Relaxed surfaces of SrGd11CeCu3O24 (P1)

Miller indices refer to the conventional cell with roughly a = 7.0 Å, b = 7.3 Å, c = 11.1 Å, alpha = 90.8°, beta = 90.6°, gamma = 102.9°. A slab's termination, or an adsorbate's site, needn't be the most stable one. Unless it was free, the lattice is the bulk crystal's, which may come from another functional.

A (01-1) slab (2 Ce, 6 Cu, 22 Gd, 48 O and 2 Sr atoms, net moment 14 μB), relaxed in r2SCAN with the first 36 atoms held:
80
Lattice="6.9704 0 0 1.7171 13.1414 0 0 0 26.7169" pbc="T T F"
O 6.795 0.542 11.012
O 2.648 9.849 10.958
O 2.113 3.205 11.1
O 5.269 5.961 11.512
O 5.993 12.75 11.469
Gd 7.415 4.686 11.628
Gd 8.199 11.516 11.68
Gd 1.981 1.016 11.864
Cu 5.288 1.174 11.876
Cu 6.033 7.617 11.867
Gd 2.482 7.704 11.852
Gd 4.002 4.04 12.149
Gd 4.714 10.547 12.094
O 6.907 9.279 12.187
O 6.154 2.743 12.305
O 2.354 5.553 12.496
O 3.176 12.024 12.665
O 4.559 8.313 12.758
O 3.884 1.796 12.87
O 7.032 4.756 13.847
O 7.606 11.663 13.942
O 1.345 1.309 14.068
O 2.051 7.943 14.093
O 3.912 4.143 14.429
O 5.221 10.727 14.469
Gd 6.675 2.639 14.554
Gd 7.403 9.441 14.634
Gd 2.025 5.523 14.785
Gd 2.708 12.329 14.929
Cu 6.165 12.32 14.891
Ce 4.008 8.683 15.141
Gd 3.223 2.109 15.185
O 5.404 0.742 15.295
O 6.051 7.845 15.403
Sr 5.569 5.49 15.571
O 2.414 10.136 15.634
O 1.839 8.433 7.813
O 0.604 2.306 8.126
O 3.071 5.005 8.061
O 3.804 11.766 8.072
O 5.371 7.957 8.427
Gd 1.523 6.418 8.478
O 5.116 1.373 8.589
Gd 0.4 0.154 8.68
Gd 3.625 9.331 8.755
Gd 2.69 2.972 8.927
Cu 6.086 2.978 8.927
Ce 5.617 12.506 9.059
O 6.964 4.645 9.183
Gd 4.864 5.94 9.166
O 7.678 11.638 9.253
Sr 7.155 9.241 9.355
O 2.342 0.783 9.661
O 3.105 7.141 9.827
O 4.667 3.631 9.917
O 5.24 10.537 9.986
O 7.442 7.046 10.81
O 1.5 3.397 15.847
O 4.716 12.99 15.855
O 3.546 6.749 16.002
O 5.813 3.245 16.836
O 0.975 6.009 17.011
O 6.903 9.937 17.136
O 2.155 12.515 17.11
Gd 5.745 0.822 17.611
O 3.661 2.127 17.636
O 4.423 8.995 17.599
Gd 6.583 7.713 17.7
Gd 0.897 3.761 17.885
Cu 4.381 3.849 17.883
Gd 2.157 10.277 17.876
Cu 5.393 10.627 17.98
Gd 2.302 0.213 18.109
O 5.164 5.578 18.092
Gd 2.982 6.646 18.098
O 6.175 12.275 18.304
O 0.616 1.68 18.589
O 2.875 4.49 18.687
O 1.536 8.245 18.655
O 3.923 11.249 18.871

A (101) slab (2 Ce, 6 Cu, 22 Gd, 48 O and 2 Sr atoms, net moment 12 μB), relaxed in r2SCAN with the first 33 atoms held:
80
Lattice="7.3316 0 0 1.4051 13.1088 0 0 0 26.584" pbc="T T F"
O 5.996 10.046 11.114
Gd 2.283 7.962 11.742
Gd 4.114 11.118 11.734
O 5.96 12.671 11.672
O 2.301 12.726 11.79
Cu 5.206 1.275 11.866
Cu 1.584 1.359 11.902
O 5.904 3.05 11.934
Gd 7.756 11.233 11.893
O 2.27 3.125 12.043
Gd 7.847 4.812 12.005
Ce 4.154 4.723 12.077
Gd 5.937 8.016 12.208
O 5.973 5.756 12.7
O 3.957 9.088 12.738
O 7.97 9.111 12.794
O 2.253 5.994 13.021
O 4.483 1.391 13.563
O 0.819 1.573 13.569
O 4.072 11.524 13.99
O 7.677 11.532 14.037
O 4.348 4.079 14.197
Gd 6.226 2.61 14.411
Gd 2.586 2.758 14.535
O 0.758 4.467 14.504
O 5.936 8.149 14.569
Cu 1.549 6.185 14.729
Gd 2.233 12.635 14.803
O 2.283 7.863 15.045
Gd 4.085 9.426 14.972
Gd 7.767 9.425 15.022
Gd 5.866 12.611 14.988
Sr 5.813 5.783 15.067
O 5.972 5.175 7.991
O 2.385 5.252 7.996
O 6.036 7.569 8.236
O 0.498 1.884 8.26
O 4.183 1.884 8.256
Gd 7.845 6.142 8.724
Gd 4.171 6.289 8.777
O 2.338 8.267 8.768
Gd 2.356 3.105 8.902
O 7.489 11.81 8.943
Gd 6.011 3.075 9.02
Sr 7.187 9.489 9.01
Cu 3.001 9.873 9.107
O 3.812 11.491 9.182
Gd 0.531 0.019 9.331
Gd 5.664 13.092 9.287
O 0.521 4.238 9.881
O 4.159 4.264 9.955
O 2.384 1.143 10.289
O 6.017 1.117 10.262
O 2.131 10.072 10.662
O 7.764 6.935 10.854
O 4.126 6.833 10.975
O 6.324 0.751 15.647
O 2.554 0.765 15.698
O 5.92 10.505 15.925
O 2.292 10.613 15.983
O 7.974 6.414 16.363
O 6.093 3.42 16.641
O 2.619 3.286 16.779
O 4.478 6.529 16.836
Gd 2.58 7.494 17.433
O 8.147 9.134 17.639
Cu 1.516 10.826 17.578
Cu 5.155 10.862 17.597
O 5.647 12.677 17.596
Gd 0.702 4.394 17.695
Gd 6.187 7.62 17.746
Gd 6.171 1.225 17.78
O 4.448 9.12 17.785
O 1.938 12.525 17.804
Ce 2.583 1.245 17.852
Gd 4.366 4.45 17.966
O 0.728 2.192 18.507
O 2.456 5.606 18.506
O 6.323 5.641 18.621
O 4.322 2.22 18.678

A (10-1) slab (2 Ce, 6 Cu, 22 Gd, 48 O and 2 Sr atoms, net moment 13.5 μB), relaxed in r2SCAN with the first 36 atoms held:
80
Lattice="7.3316 0 0 -1.7032 12.9852 0 0 0 27.2263" pbc="T T F"
O 0.788 3.042 11.468
O 4.106 2.98 11.464
O 2.363 6.621 11.575
O 6.017 6.572 11.649
Gd 2.432 1.58 12.009
Cu 1.584 8.193 12.125
Gd 2.586 11.174 12.086
Gd 6.086 2.019 12.174
Gd 4.234 5.122 12.185
Gd 0.584 5.166 12.209
Cu 5.206 8.122 12.183
Gd -1.105 10.996 12.16
O 0.547 0.293 12.476
O 4.257 0.373 12.703
O 0.819 9.773 12.698
O 4.483 9.684 12.856
O 6.085 4.18 13.136
O 2.432 4.472 13.608
O 4.555 7.166 13.618
O 0.896 7.297 13.623
O 2.402 1.817 14.344
O 6.122 1.422 14.409
O -0.989 11.219 14.387
O 2.611 11.262 14.411
Gd 0.664 0.373 14.931
Ce 4.303 0.396 15.042
Cu 1.698 3.423 14.956
Gd 2.709 6.51 15.027
Gd 6.351 6.705 14.998
Gd 0.828 9.934 15.083
Gd 4.461 10.087 15.189
Sr 5.962 3.54 15.468
O 0.798 4.965 15.472
O 4.591 5.469 15.696
O -1.06 8.748 15.713
O 2.667 8.702 15.698
O 6.099 3.293 7.935
O 2.401 4.239 8.362
O 5.915 10.679 8.426
O 0.597 7.72 8.592
O 4.11 7.814 8.614
O 2.25 11.136 8.585
Gd 4.197 3.145 9.189
Gd 0.623 3.283 9.198
Gd 2.361 6.355 9.204
Gd 0.505 9.768 9.203
Ce 4.125 9.832 9.232
Cu 1.523 12.667 9.273
Gd 6.038 6.762 9.435
Sr -1.53 12.908 9.375
O 2.441 1.353 9.494
O 6.132 1.833 9.787
O 4.374 5.255 9.916
O 0.368 5.296 9.951
O 5.927 8.964 10.654
O 2.29 9.16 10.696
O 4.396 11.489 10.727
O 0.615 11.784 10.679
O 0.817 12.716 16.317
O 0.937 2.497 16.418
O 4.478 12.537 16.367
O 4.535 1.961 16.582
O 2.443 6.402 17.288
O -0.707 6.467 17.317
O 0.7 10.163 17.516
O 4.347 10.09 17.628
Gd 0.878 4.821 17.738
Cu 0.085 11.853 17.813
Cu 3.719 11.778 17.921
Gd 6.411 1.506 18.002
Gd 2.839 1.696 17.972
Gd 4.479 5.407 17.985
Gd -1.104 8.54 18.039
Gd 2.646 8.505 18.009
O 6.25 3.711 18.201
O 1.018 0.398 18.495
O 2.78 3.813 18.485
O 4.711 0.274 18.731
O 4.449 7.477 18.827
O 0.761 8.55 19.282
